Relaxed surfaces of Mg4CdS5 (I-4m2)

Miller indices refer to the conventional cell with roughly a = 4.1 Å, c = 28.7 Å. A slab's termination, or an adsorbate's site, needn't be the most stable one. Unless it was free, the lattice is the bulk crystal's, which may come from another functional.

A (1 1 10) slab (6 Cd, 24 Mg and 30 S atoms), relaxed in r2SCAN:
60
Lattice="5.7108 0 0 0 20.1606 0 0 0 24.6209" pbc="T T F"
S 1.467 20.042 6.994
S 1.349 4.083 7.168
S 1.429 8.032 7.248
S 1.432 12.024 7.248
S 1.444 16.024 7.194
Cd 2.537 1.995 7.621
Mg 2.598 18.044 7.59
Mg 2.598 6.029 7.669
Mg 2.601 10.027 7.7
Mg 2.603 14.025 7.675
Cd 0.099 20.112 9.107
Mg 0.059 4.027 9.219
Mg 0.063 8.015 9.244
Mg 0.068 12.015 9.245
Mg 0.067 16.016 9.182
S 4.37 18.02 9.214
S 4.358 2.028 9.338
S 4.339 6.018 9.335
S 4.357 14.017 9.333
S 4.353 10.015 9.36
S 1.5 15.987 11.207
S 1.487 0.018 11.283
Mg 2.933 1.997 11.343
S 1.489 3.995 11.254
Mg 2.915 5.997 11.349
S 1.485 7.998 11.286
S 1.492 11.995 11.284
Mg 2.929 13.993 11.349
Cd 2.934 18.09 11.33
Mg 2.923 9.996 11.373
Mg 0.068 3.977 13.248
S 4.348 1.978 13.337
S 4.34 5.975 13.335
Mg 0.06 7.976 13.272
Mg 0.077 11.976 13.278
S 4.342 13.955 13.338
Cd 0.078 16.043 13.291
Mg 0.073 20.141 13.272
S 4.345 9.978 13.367
S 4.356 18.147 13.414
S 1.497 3.958 15.261
S 1.484 7.955 15.286
S 1.503 11.945 15.283
S 1.501 20.116 15.288
Mg 2.923 1.958 15.376
Mg 2.919 5.958 15.377
Mg 2.915 9.946 15.402
S 1.515 16.113 15.407
Mg 2.923 18.118 15.439
Cd 2.954 14.022 15.514
Mg 5.456 3.946 16.92
Mg 5.459 20.109 16.946
Mg 5.453 7.944 16.952
Cd 5.392 11.978 17
Mg 5.454 16.089 17.031
S 4.288 1.949 17.373
S 4.284 5.941 17.373
S 4.299 18.109 17.427
S 4.204 9.89 17.453
S 4.322 14.092 17.626

A (100) slab (6 Cd, 24 Mg and 30 S atoms), relaxed in r2SCAN:
60
Lattice="4.0382 0 0 0 28.4685 0 0 0 24.4754" pbc="T T F"
S 2.019 1.642 7.027
S 2.019 12.688 7.052
S 2.019 24.052 7.073
S 2.019 7.195 7.159
S 2.019 18.494 7.152
Mg 0 22.921 7.529
Cd 0 0.363 7.566
Mg 0 6.046 7.579
Mg 0 11.578 7.596
Mg 0 17.357 7.596
Mg 2.019 25.477 9.023
Mg 2.019 2.906 9.098
Cd 2.019 14.109 9.125
S 0 26.875 9.107
S 0 4.297 9.237
Mg 2.019 8.498 9.199
Mg 2.019 19.838 9.167
S 0 9.89 9.316
S 0 15.644 9.291
S 0 21.23 9.25
S 2.019 1.463 11.112
S 2.019 24.11 11.113
S 2.019 7.08 11.235
S 2.019 18.447 11.226
Mg 0 22.7 11.223
Cd 0 28.382 11.187
Mg 0 5.669 11.286
S 2.019 12.651 11.257
Mg 0 17.039 11.319
Mg 0 11.268 11.358
Mg 2.019 25.502 13.117
Mg 2.019 2.805 13.157
S 0 4.212 13.249
Mg 2.019 19.904 13.189
S 0 21.315 13.24
S 0 26.885 13.218
Mg 2.019 8.466 13.253
Cd 2.019 14.148 13.288
S 0 9.876 13.363
S 0 15.698 13.364
S 2.019 1.41 15.185
S 2.019 6.995 15.225
S 2.019 18.531 15.238
S 2.019 24.124 15.16
Mg 0 5.603 15.308
Mg 0 22.732 15.276
S 2.019 12.641 15.368
Mg 0 17.14 15.378
Cd 0 28.343 15.35
Mg 0 11.243 15.452
Mg 2.019 3.123 16.88
Mg 2.019 8.686 16.946
Cd 2.019 14.598 16.91
Mg 2.019 20.28 16.897
Mg 2.019 25.812 16.88
S 0 4.26 17.324
S 0 21.43 17.316
S 0 9.818 17.402
S 0 15.876 17.449
S 0 26.923 17.423

A (101) slab (3 Cd, 12 Mg and 15 S atoms), relaxed in r2SCAN with the first 10 atoms held:
30
Lattice="4.0382 0 0 -2.0191 14.3767 0 0 0 25.7678" pbc="T T F"
Cd 2.019 13.81 11.188
S 2.019 0.954 11.404
Mg 0 5.095 11.991
S 2.019 6.479 12.188
Mg 0 10.634 12.777
S 2.019 12.004 12.971
Mg 2.019 2.042 13.598
S 0 3.427 13.794
Mg 2.019 7.58 14.383
S 0 8.965 14.58
S 2.019 1.745 7.31
Cd 0 0.454 7.648
S 2.019 7.146 8.113
Mg 0 5.953 8.38
S 2.019 12.589 8.769
Mg 0 11.387 9.197
Mg 2.019 2.647 9.604
S 0 3.998 9.78
Mg 2.019 8.092 10.36
S 0 9.496 10.558
S 2.019 0.319 15.295
Cd 2.019 13.123 15.401
Mg 0 4.484 16.079
S 2.019 5.848 16.11
Mg 0 10.141 16.932
S 2.019 11.44 17.127
Mg 2.019 1.727 17.257
S 0 2.811 17.815
Mg 2.019 7.349 18.033
S 0 8.36 18.602
